Relaxed structures from a DFT study of O3 adsorbed on Ir(111) precovered with 1.9 (MeCp) per nm²

They can include metastable forms and reference structures, such as a clean host or a free molecule. Learned potentials proposed many of the starting structures, and made any amorphous part.

A slab (C18H21Ir150O3), relaxed in rev-vdW-DF2 with the first 100 atoms held:
192
Lattice="13.643 0 0 -6.8215 11.8152 0 0 0 30" pbc="T T F"
Ir 1.364 0.788 6
Ir 4.093 0.788 6
Ir 6.821 0.788 6
Ir 9.55 0.788 6
Ir 12.279 0.788 6
Ir 0 3.151 6
Ir 2.729 3.151 6
Ir 5.457 3.151 6
Ir 8.186 3.151 6
Ir 10.914 3.151 6
Ir -1.364 5.514 6
Ir 1.364 5.514 6
Ir 4.093 5.514 6
Ir 6.822 5.514 6
Ir 9.55 5.514 6
Ir -2.729 7.877 6
Ir 0 7.877 6
Ir 2.729 7.877 6
Ir 5.457 7.877 6
Ir 8.186 7.877 6
Ir -4.093 10.24 6
Ir -1.364 10.24 6
Ir 1.364 10.24 6
Ir 4.093 10.24 6
Ir 6.822 10.24 6
Ir 0 0 8.228
Ir 2.729 0 8.228
Ir 5.457 0 8.228
Ir 8.186 0 8.228
Ir 10.914 0 8.228
Ir -1.364 2.363 8.228
Ir 1.364 2.363 8.228
Ir 4.093 2.363 8.228
Ir 6.822 2.363 8.228
Ir 9.55 2.363 8.228
Ir -2.729 4.726 8.228
Ir 0 4.726 8.228
Ir 2.729 4.726 8.228
Ir 5.457 4.726 8.228
Ir 8.186 4.726 8.228
Ir -4.093 7.089 8.228
Ir -1.364 7.089 8.228
Ir 1.364 7.089 8.228
Ir 4.093 7.089 8.228
Ir 6.821 7.089 8.228
Ir -5.457 9.452 8.228
Ir -2.729 9.452 8.228
Ir 0 9.452 8.228
Ir 2.729 9.452 8.228
Ir 5.457 9.452 8.228
Ir 0 1.575 10.456
Ir 2.729 1.575 10.456
Ir 5.457 1.575 10.456
Ir 8.186 1.575 10.456
Ir 10.914 1.575 10.456
Ir -1.364 3.938 10.456
Ir 1.364 3.938 10.456
Ir 4.093 3.938 10.456
Ir 6.822 3.938 10.456
Ir 9.55 3.938 10.456
Ir -2.729 6.301 10.456
Ir 0 6.301 10.456
Ir 2.729 6.301 10.456
Ir 5.457 6.301 10.456
Ir 8.186 6.301 10.456
Ir -4.093 8.665 10.456
Ir -1.364 8.665 10.456
Ir 1.364 8.665 10.456
Ir 4.093 8.665 10.456
Ir 6.821 8.665 10.456
Ir -5.457 11.027 10.456
Ir -2.729 11.027 10.456
Ir 0 11.027 10.456
Ir 2.729 11.027 10.456
Ir 5.457 11.027 10.456
Ir 1.364 0.788 12.684
Ir 4.093 0.788 12.684
Ir 6.821 0.788 12.684
Ir 9.55 0.788 12.684
Ir 12.279 0.788 12.684
Ir 0 3.151 12.684
Ir 2.729 3.151 12.684
Ir 5.457 3.151 12.684
Ir 8.186 3.151 12.684
Ir 10.914 3.151 12.684
Ir -1.364 5.514 12.684
Ir 1.364 5.514 12.684
Ir 4.093 5.514 12.684
Ir 6.822 5.514 12.684
Ir 9.55 5.514 12.684
Ir -2.729 7.877 12.684
Ir 0 7.877 12.684
Ir 2.729 7.877 12.684
Ir 5.457 7.877 12.684
Ir 8.186 7.877 12.684
Ir -4.093 10.24 12.684
Ir -1.364 10.24 12.684
Ir 1.364 10.24 12.684
Ir 4.093 10.24 12.684
Ir 6.822 10.24 12.684
Ir -0.002 0.008 14.906
Ir 10.913 0.01 14.906
Ir -1.367 2.366 14.916
Ir 1.354 2.358 14.905
Ir 4.088 2.364 14.892
Ir 6.822 2.363 14.892
Ir 9.568 2.356 14.905
Ir -2.715 4.721 14.912
Ir -0.013 4.723 14.911
Ir 2.72 4.74 14.915
Ir 5.452 4.738 14.898
Ir 8.189 4.728 14.895
Ir -4.097 7.107 14.914
Ir -1.364 7.094 14.902
Ir 1.379 7.082 14.911
Ir 4.088 7.092 14.915
Ir 6.814 7.092 14.897
Ir -5.448 9.445 14.909
Ir -0.009 9.447 14.905
Ir 2.744 9.443 14.909
Ir -2.734 9.453 14.914
Ir 5.442 9.452 14.915
Ir -4.083 11.805 14.903
Ir -1.381 11.81 14.908
Ir 1.367 11.812 14.894
Ir 9.51 3.953 17.046
Ir 1.34 8.684 17.049
Ir -5.478 11.044 17.045
Ir 2.738 1.588 17.065
Ir 5.461 1.601 17.08
Ir 8.168 1.571 17.071
Ir 1.377 3.938 17.062
Ir 4.093 3.902 17.056
Ir 6.826 3.932 17.074
Ir -2.731 6.289 17.054
Ir -0.01 6.309 17.068
Ir 5.484 6.286 17.146
Ir 8.175 6.283 17.071
Ir 6.829 8.674 17.052
Ir 2.706 11.039 17.071
Ir 5.458 11.018 17.059
Ir 0.028 11.051 17.055
Ir 0.023 1.563 17.167
Ir -1.342 8.65 17.153
Ir 10.891 1.56 17.264
Ir -1.362 3.967 17.268
Ir 2.714 6.281 17.268
Ir -4.117 8.648 17.273
Ir 4.097 8.686 17.276
Ir -2.717 11.057 17.261
C -0.482 1.861 19.227
C 5.018 6.566 19.212
C -1.839 8.927 19.212
C 11.77 1.294 19.269
C 10.802 2.353 19.311
C -0.697 3.347 19.269
C -2.101 3.644 19.312
C 3.632 5.99 19.257
C 2.653 7.041 19.315
C 4.791 8.052 19.261
C 3.383 8.341 19.316
C -3.24 8.38 19.259
C -4.192 9.458 19.309
C -2.031 10.417 19.254
C -3.431 10.738 19.308
H 11.59 0.302 19.688
H 0.066 4.001 19.697
H 3.464 4.987 19.658
H -3.432 7.39 19.679
H 5.556 8.714 19.675
H -1.25 11.065 19.657
H 9.814 2.259 19.761
H -2.523 4.54 19.767
H 1.67 6.936 19.772
H 2.956 9.238 19.767
H -5.182 9.382 19.759
H -3.832 11.647 19.755
H 7.017 6.455 20.04
H 0.595 0.202 20.102
H 1.51 1.736 20.064
H 6.14 4.911 20.05
H -0.749 7.259 20.063
H 0.138 8.808 20.083
C 0.513 1.294 20.218
C 6.027 5.996 20.188
C -0.854 8.346 20.206
H 0.187 1.526 21.248
H 5.704 6.186 21.229
H -1.196 8.529 21.242
O 11.487 2.423 22.385
O -0.257 3.146 23.279
O -1.447 2.653 23.46

A slab (C18H21Ir150O3), relaxed in rev-vdW-DF2 with the first 100 atoms held:
192
Lattice="13.643 0 0 -6.8215 11.8152 0 0 0 30" pbc="T T F"
Ir 1.364 0.788 6
Ir 4.093 0.788 6
Ir 6.821 0.788 6
Ir 9.55 0.788 6
Ir 12.279 0.788 6
Ir 0 3.151 6
Ir 2.729 3.151 6
Ir 5.457 3.151 6
Ir 8.186 3.151 6
Ir 10.914 3.151 6
Ir -1.364 5.514 6
Ir 1.364 5.514 6
Ir 4.093 5.514 6
Ir 6.822 5.514 6
Ir 9.55 5.514 6
Ir -2.729 7.877 6
Ir 0 7.877 6
Ir 2.729 7.877 6
Ir 5.457 7.877 6
Ir 8.186 7.877 6
Ir -4.093 10.24 6
Ir -1.364 10.24 6
Ir 1.364 10.24 6
Ir 4.093 10.24 6
Ir 6.822 10.24 6
Ir 0 0 8.228
Ir 2.729 0 8.228
Ir 5.457 0 8.228
Ir 8.186 0 8.228
Ir 10.914 0 8.228
Ir -1.364 2.363 8.228
Ir 1.364 2.363 8.228
Ir 4.093 2.363 8.228
Ir 6.822 2.363 8.228
Ir 9.55 2.363 8.228
Ir -2.729 4.726 8.228
Ir 0 4.726 8.228
Ir 2.729 4.726 8.228
Ir 5.457 4.726 8.228
Ir 8.186 4.726 8.228
Ir -4.093 7.089 8.228
Ir -1.364 7.089 8.228
Ir 1.364 7.089 8.228
Ir 4.093 7.089 8.228
Ir 6.821 7.089 8.228
Ir -5.457 9.452 8.228
Ir -2.729 9.452 8.228
Ir 0 9.452 8.228
Ir 2.729 9.452 8.228
Ir 5.457 9.452 8.228
Ir 0 1.575 10.456
Ir 2.729 1.575 10.456
Ir 5.457 1.575 10.456
Ir 8.186 1.575 10.456
Ir 10.914 1.575 10.456
Ir -1.364 3.938 10.456
Ir 1.364 3.938 10.456
Ir 4.093 3.938 10.456
Ir 6.822 3.938 10.456
Ir 9.55 3.938 10.456
Ir -2.729 6.301 10.456
Ir 0 6.301 10.456
Ir 2.729 6.301 10.456
Ir 5.457 6.301 10.456
Ir 8.186 6.301 10.456
Ir -4.093 8.665 10.456
Ir -1.364 8.665 10.456
Ir 1.364 8.665 10.456
Ir 4.093 8.665 10.456
Ir 6.821 8.665 10.456
Ir -5.457 11.027 10.456
Ir -2.729 11.027 10.456
Ir 0 11.027 10.456
Ir 2.729 11.027 10.456
Ir 5.457 11.027 10.456
Ir 1.364 0.788 12.684
Ir 4.093 0.788 12.684
Ir 6.821 0.788 12.684
Ir 9.55 0.788 12.684
Ir 12.279 0.788 12.684
Ir 0 3.151 12.684
Ir 2.729 3.151 12.684
Ir 5.457 3.151 12.684
Ir 8.186 3.151 12.684
Ir 10.914 3.151 12.684
Ir -1.364 5.514 12.684
Ir 1.364 5.514 12.684
Ir 4.093 5.514 12.684
Ir 6.822 5.514 12.684
Ir 9.55 5.514 12.684
Ir -2.729 7.877 12.684
Ir 0 7.877 12.684
Ir 2.729 7.877 12.684
Ir 5.457 7.877 12.684
Ir 8.186 7.877 12.684
Ir -4.093 10.24 12.684
Ir -1.364 10.24 12.684
Ir 1.364 10.24 12.684
Ir 4.093 10.24 12.684
Ir 6.822 10.24 12.684
Ir -0.002 0.008 14.907
Ir 10.913 0.011 14.908
Ir -1.367 2.367 14.916
Ir 1.354 2.358 14.906
Ir 4.088 2.364 14.892
Ir 6.821 2.363 14.892
Ir 9.567 2.356 14.905
Ir -2.715 4.721 14.912
Ir -0.013 4.723 14.912
Ir 2.72 4.74 14.915
Ir 5.451 4.738 14.898
Ir 8.188 4.728 14.895
Ir -4.097 7.107 14.914
Ir -1.364 7.094 14.903
Ir 1.379 7.082 14.911
Ir 4.088 7.092 14.915
Ir 6.814 7.093 14.897
Ir -5.448 9.445 14.91
Ir -0.009 9.448 14.905
Ir 2.743 9.443 14.91
Ir -2.734 9.453 14.914
Ir 5.442 9.452 14.916
Ir -4.083 11.805 14.904
Ir -1.381 11.81 14.909
Ir 1.367 11.812 14.895
Ir 9.51 3.953 17.046
Ir 1.34 8.684 17.05
Ir -5.478 11.043 17.046
Ir 2.737 1.588 17.066
Ir 5.461 1.6 17.081
Ir 8.166 1.571 17.071
Ir 1.378 3.938 17.062
Ir 4.092 3.902 17.057
Ir 6.825 3.932 17.074
Ir -2.731 6.289 17.055
Ir -0.01 6.309 17.068
Ir 5.484 6.286 17.147
Ir 8.174 6.284 17.071
Ir 6.829 8.674 17.053
Ir 2.705 11.039 17.072
Ir 5.458 11.018 17.06
Ir 0.028 11.051 17.055
Ir 0.024 1.563 17.169
Ir -1.342 8.649 17.154
Ir 10.889 1.562 17.268
Ir -1.363 3.969 17.27
Ir 2.713 6.281 17.267
Ir -4.117 8.647 17.273
Ir 4.096 8.686 17.277
Ir -2.718 11.056 17.262
C -0.485 1.863 19.225
C 5.017 6.566 19.213
C -1.838 8.921 19.215
C 11.765 1.299 19.267
C 10.799 2.362 19.312
C -0.697 3.35 19.271
C -2.1 3.651 19.315
C 3.631 5.988 19.259
C 2.651 7.037 19.316
C 4.788 8.051 19.263
C 3.379 8.338 19.317
C -3.239 8.376 19.262
C -4.19 9.454 19.311
C -2.029 10.411 19.257
C -3.428 10.735 19.309
H 11.583 0.305 19.681
H 0.064 4.004 19.704
H 3.464 4.985 19.659
H -3.432 7.386 19.683
H 5.552 8.713 19.678
H -1.247 11.058 19.659
H 9.806 2.274 19.754
H -2.515 4.548 19.776
H 1.669 6.928 19.776
H 2.951 9.234 19.767
H -5.181 9.379 19.761
H -3.827 11.643 19.757
H 7.017 6.456 20.042
H 0.59 0.205 20.109
H 1.5 1.741 20.084
H 6.141 4.911 20.051
H -0.755 7.248 20.073
H 0.139 8.794 20.086
C 0.503 1.296 20.226
C 6.027 5.996 20.19
C -0.855 8.336 20.209
H 5.703 6.185 21.23
H -1.196 8.52 21.245
H 0.17 1.515 21.257
O -1.339 4.66 22.48
O -1.052 4.624 23.757
O 0.198 4.711 24.081

A slab (C18H21Ir150O3), relaxed in rev-vdW-DF2 with the first 100 atoms held:
192
Lattice="13.643 0 0 -6.8215 11.8152 0 0 0 30" pbc="T T F"
Ir 1.364 0.788 6
Ir 4.093 0.788 6
Ir 6.821 0.788 6
Ir 9.55 0.788 6
Ir 12.279 0.788 6
Ir 0 3.151 6
Ir 2.729 3.151 6
Ir 5.457 3.151 6
Ir 8.186 3.151 6
Ir 10.914 3.151 6
Ir -1.364 5.514 6
Ir 1.364 5.514 6
Ir 4.093 5.514 6
Ir 6.822 5.514 6
Ir 9.55 5.514 6
Ir -2.729 7.877 6
Ir 0 7.877 6
Ir 2.729 7.877 6
Ir 5.457 7.877 6
Ir 8.186 7.877 6
Ir -4.093 10.24 6
Ir -1.364 10.24 6
Ir 1.364 10.24 6
Ir 4.093 10.24 6
Ir 6.822 10.24 6
Ir 0 0 8.228
Ir 2.729 0 8.228
Ir 5.457 0 8.228
Ir 8.186 0 8.228
Ir 10.914 0 8.228
Ir -1.364 2.363 8.228
Ir 1.364 2.363 8.228
Ir 4.093 2.363 8.228
Ir 6.822 2.363 8.228
Ir 9.55 2.363 8.228
Ir -2.729 4.726 8.228
Ir 0 4.726 8.228
Ir 2.729 4.726 8.228
Ir 5.457 4.726 8.228
Ir 8.186 4.726 8.228
Ir -4.093 7.089 8.228
Ir -1.364 7.089 8.228
Ir 1.364 7.089 8.228
Ir 4.093 7.089 8.228
Ir 6.821 7.089 8.228
Ir -5.457 9.452 8.228
Ir -2.729 9.452 8.228
Ir 0 9.452 8.228
Ir 2.729 9.452 8.228
Ir 5.457 9.452 8.228
Ir 0 1.575 10.456
Ir 2.729 1.575 10.456
Ir 5.457 1.575 10.456
Ir 8.186 1.575 10.456
Ir 10.914 1.575 10.456
Ir -1.364 3.938 10.456
Ir 1.364 3.938 10.456
Ir 4.093 3.938 10.456
Ir 6.822 3.938 10.456
Ir 9.55 3.938 10.456
Ir -2.729 6.301 10.456
Ir 0 6.301 10.456
Ir 2.729 6.301 10.456
Ir 5.457 6.301 10.456
Ir 8.186 6.301 10.456
Ir -4.093 8.665 10.456
Ir -1.364 8.665 10.456
Ir 1.364 8.665 10.456
Ir 4.093 8.665 10.456
Ir 6.821 8.665 10.456
Ir -5.457 11.027 10.456
Ir -2.729 11.027 10.456
Ir 0 11.027 10.456
Ir 2.729 11.027 10.456
Ir 5.457 11.027 10.456
Ir 1.364 0.788 12.684
Ir 4.093 0.788 12.684
Ir 6.821 0.788 12.684
Ir 9.55 0.788 12.684
Ir 12.279 0.788 12.684
Ir 0 3.151 12.684
Ir 2.729 3.151 12.684
Ir 5.457 3.151 12.684
Ir 8.186 3.151 12.684
Ir 10.914 3.151 12.684
Ir -1.364 5.514 12.684
Ir 1.364 5.514 12.684
Ir 4.093 5.514 12.684
Ir 6.822 5.514 12.684
Ir 9.55 5.514 12.684
Ir -2.729 7.877 12.684
Ir 0 7.877 12.684
Ir 2.729 7.877 12.684
Ir 5.457 7.877 12.684
Ir 8.186 7.877 12.684
Ir -4.093 10.24 12.684
Ir -1.364 10.24 12.684
Ir 1.364 10.24 12.684
Ir 4.093 10.24 12.684
Ir 6.822 10.24 12.684
Ir 8.185 0.009 14.891
Ir 1.385 2.343 14.912
Ir 4.096 2.344 14.936
Ir 6.817 2.364 14.905
Ir 9.534 2.359 14.894
Ir 12.275 2.364 14.87
Ir -2.735 4.739 14.89
Ir -0.001 4.742 14.902
Ir 2.731 4.726 14.885
Ir 5.467 4.72 14.904
Ir 8.162 4.72 14.912
Ir -4.092 7.096 14.891
Ir -1.368 7.088 14.902
Ir 1.349 7.084 14.896
Ir 4.096 7.099 14.899
Ir 6.828 7.108 14.907
Ir -0.008 9.443 14.901
Ir 2.735 9.45 14.897
Ir 5.466 9.454 14.914
Ir -4.056 11.798 14.924
Ir -1.385 11.807 14.944
Ir 4.108 11.813 14.899
Ir 6.829 11.789 14.939
Ir -2.718 9.47 14.953
Ir 8.173 9.463 14.958
Ir -0.068 1.631 17.04
Ir -1.381 3.906 17.046
Ir 4.061 3.981 17.046
Ir 5.453 6.291 17.049
Ir 1.392 8.674 17.037
Ir 0.061 11.01 17.04
Ir 2.71 11.041 17.045
Ir 2.677 1.617 17.141
Ir 10.915 1.599 17.061
Ir 1.369 3.949 17.064
Ir 9.568 3.945 17.053
Ir -2.755 6.275 17.142
Ir 2.731 6.283 17.059
Ir 8.19 6.308 17.067
Ir -4.131 8.626 17.058
Ir 4.063 8.632 17.136
Ir -5.437 11.1 17.143
Ir 5.466 1.601 17.205
Ir 8.216 1.569 17.159
Ir -1.342 8.625 17.215
Ir -2.675 10.998 17.195
Ir 6.833 3.966 17.273
Ir 0.015 6.264 17.271
Ir 6.826 8.652 17.308
Ir 5.444 11.045 17.257
O 2.332 1.134 19.027
O -2.579 10.937 18.98
O -5.125 11.685 19.035
C 6.329 1.281 19.236
C 7.71 1.862 19.216
C -2.279 6.548 19.203
C -2.061 8.032 19.228
C 4.482 8.844 19.208
C 5.345 2.32 19.281
C 7.476 3.348 19.267
C 6.065 3.622 19.307
C -0.89 5.977 19.26
C 0.079 7.035 19.314
C -0.659 8.329 19.289
C 5.896 8.34 19.283
C 6.807 9.447 19.348
C 4.621 10.332 19.254
C 5.998 10.704 19.333
H 6.125 0.269 19.593
H -2.823 8.727 19.592
H 3.805 10.96 19.613
H 4.341 2.185 19.687
H 8.23 4.013 19.692
H 5.62 4.515 19.748
H -0.715 4.976 19.66
H 6.111 7.353 19.699
H -0.251 9.246 19.716
H 1.064 6.936 19.766
H 7.797 9.418 19.804
H 6.364 11.624 19.784
H 9.364 6.413 20.029
H 3.397 7.149 20.007
H 2.497 8.689 20.046
H 8.748 0.199 20.124
H 9.708 1.702 20.055
H 10.297 4.893 20.093
C 8.698 1.295 20.217
C -3.277 5.987 20.196
C 3.49 8.233 20.175
H 8.381 1.538 21.249
H -2.964 6.22 21.231
H 3.816 8.4 21.219

A slab (C18H21Ir150O3), relaxed in rev-vdW-DF2 with the first 100 atoms held:
192
Lattice="13.643 0 0 -6.8215 11.8152 0 0 0 30" pbc="T T F"
Ir 1.364 0.788 6
Ir 4.093 0.788 6
Ir 6.821 0.788 6
Ir 9.55 0.788 6
Ir 12.279 0.788 6
Ir 0 3.151 6
Ir 2.729 3.151 6
Ir 5.457 3.151 6
Ir 8.186 3.151 6
Ir 10.914 3.151 6
Ir -1.364 5.514 6
Ir 1.364 5.514 6
Ir 4.093 5.514 6
Ir 6.822 5.514 6
Ir 9.55 5.514 6
Ir -2.729 7.877 6
Ir 0 7.877 6
Ir 2.729 7.877 6
Ir 5.457 7.877 6
Ir 8.186 7.877 6
Ir -4.093 10.24 6
Ir -1.364 10.24 6
Ir 1.364 10.24 6
Ir 4.093 10.24 6
Ir 6.822 10.24 6
Ir 0 0 8.228
Ir 2.729 0 8.228
Ir 5.457 0 8.228
Ir 8.186 0 8.228
Ir 10.914 0 8.228
Ir -1.364 2.363 8.228
Ir 1.364 2.363 8.228
Ir 4.093 2.363 8.228
Ir 6.822 2.363 8.228
Ir 9.55 2.363 8.228
Ir -2.729 4.726 8.228
Ir 0 4.726 8.228
Ir 2.729 4.726 8.228
Ir 5.457 4.726 8.228
Ir 8.186 4.726 8.228
Ir -4.093 7.089 8.228
Ir -1.364 7.089 8.228
Ir 1.364 7.089 8.228
Ir 4.093 7.089 8.228
Ir 6.821 7.089 8.228
Ir -5.457 9.452 8.228
Ir -2.729 9.452 8.228
Ir 0 9.452 8.228
Ir 2.729 9.452 8.228
Ir 5.457 9.452 8.228
Ir 0 1.575 10.456
Ir 2.729 1.575 10.456
Ir 5.457 1.575 10.456
Ir 8.186 1.575 10.456
Ir 10.914 1.575 10.456
Ir -1.364 3.938 10.456
Ir 1.364 3.938 10.456
Ir 4.093 3.938 10.456
Ir 6.822 3.938 10.456
Ir 9.55 3.938 10.456
Ir -2.729 6.301 10.456
Ir 0 6.301 10.456
Ir 2.729 6.301 10.456
Ir 5.457 6.301 10.456
Ir 8.186 6.301 10.456
Ir -4.093 8.665 10.456
Ir -1.364 8.665 10.456
Ir 1.364 8.665 10.456
Ir 4.093 8.665 10.456
Ir 6.821 8.665 10.456
Ir -5.457 11.027 10.456
Ir -2.729 11.027 10.456
Ir 0 11.027 10.456
Ir 2.729 11.027 10.456
Ir 5.457 11.027 10.456
Ir 1.364 0.788 12.684
Ir 4.093 0.788 12.684
Ir 6.821 0.788 12.684
Ir 9.55 0.788 12.684
Ir 12.279 0.788 12.684
Ir 0 3.151 12.684
Ir 2.729 3.151 12.684
Ir 5.457 3.151 12.684
Ir 8.186 3.151 12.684
Ir 10.914 3.151 12.684
Ir -1.364 5.514 12.684
Ir 1.364 5.514 12.684
Ir 4.093 5.514 12.684
Ir 6.822 5.514 12.684
Ir 9.55 5.514 12.684
Ir -2.729 7.877 12.684
Ir 0 7.877 12.684
Ir 2.729 7.877 12.684
Ir 5.457 7.877 12.684
Ir 8.186 7.877 12.684
Ir -4.093 10.24 12.684
Ir -1.364 10.24 12.684
Ir 1.364 10.24 12.684
Ir 4.093 10.24 12.684
Ir 6.822 10.24 12.684
Ir 8.178 0.006 14.902
Ir 4.066 2.347 14.936
Ir -1.36 2.365 14.879
Ir 1.391 2.361 14.947
Ir 6.827 2.357 14.89
Ir 9.528 2.358 14.902
Ir -2.72 4.715 14.888
Ir 0 4.725 14.906
Ir 2.714 4.72 14.902
Ir 5.454 4.743 14.901
Ir 8.188 4.735 14.888
Ir -1.348 7.084 14.903
Ir 1.351 7.082 14.904
Ir 4.101 7.08 14.904
Ir 6.821 7.089 14.899
Ir 9.543 7.088 14.884
Ir 5.47 9.444 14.899
Ir -5.464 9.478 14.943
Ir -2.73 9.485 14.932
Ir -0.004 9.463 14.905
Ir 2.725 9.457 14.895
Ir -6.794 11.801 14.926
Ir -1.375 11.798 14.939
Ir 4.082 11.812 14.885
Ir 2.726 0.003 15.022
Ir -0.06 1.573 17.042
Ir 5.48 1.62 17.041
Ir 10.934 1.585 17.044
Ir 6.825 3.927 17.045
Ir -2.756 6.305 17.041
Ir 2.739 6.319 17.042
Ir -4.067 8.609 17.042
Ir 4.063 8.678 17.038
Ir -1.398 3.924 17.131
Ir 4.115 3.97 17.061
Ir 9.549 3.95 17.057
Ir -1.353 8.618 17.065
Ir 1.368 8.648 17.051
Ir 5.404 11.04 17.052
Ir 2.747 1.624 17.218
Ir 8.21 6.268 17.153
Ir 6.804 8.646 17.202
Ir -5.526 11.015 17.207
Ir -2.697 10.973 17.179
Ir 0.024 11.015 17.235
Ir 2.755 11.012 17.158
Ir 8.201 1.613 17.264
Ir 1.365 3.959 17.251
Ir 0 6.317 17.291
Ir 5.434 6.29 17.288
O -2.794 10.731 18.95
O 2.827 1.573 18.997
O -5.572 11.075 18.985
C -0.929 4.21 19.18
C 7.726 6.557 19.211
C 7.57 8.048 19.224
C 2.277 11.324 19.213
C 6.741 0.009 19.296
C 8.887 0.999 19.253
C 7.481 1.297 19.306
C 0.437 3.617 19.258
C -0.709 5.688 19.278
C 0.701 5.957 19.335
C 6.313 6.043 19.276
C 5.391 7.146 19.317
C 6.183 8.406 19.282
C 0.882 10.764 19.259
C 1.432 4.649 19.364
H 0.62 2.599 19.614
H 8.364 8.716 19.571
H 9.661 1.654 19.66
H 6.101 5.061 19.708
H -1.471 6.359 19.676
H 5.822 9.342 19.706
H 0.692 9.769 19.667
H -1.097 11.716 19.68
H 7.053 2.197 19.75
H -1.712 3.77 19.81
H 1.136 6.848 19.79
H 4.401 7.112 19.772
H 3.461 5.217 19.859
H 3.098 3.475 20.057
H 8.809 4.878 20.052
H 9.709 6.414 20.066
H 3.366 9.668 20.081
H 4.266 11.208 20.067
C 2.694 4.492 20.165
C 8.713 5.965 20.198
C 3.271 10.757 20.207
H 2.464 4.662 21.233
H 8.38 6.155 21.236
H 2.939 10.96 21.242
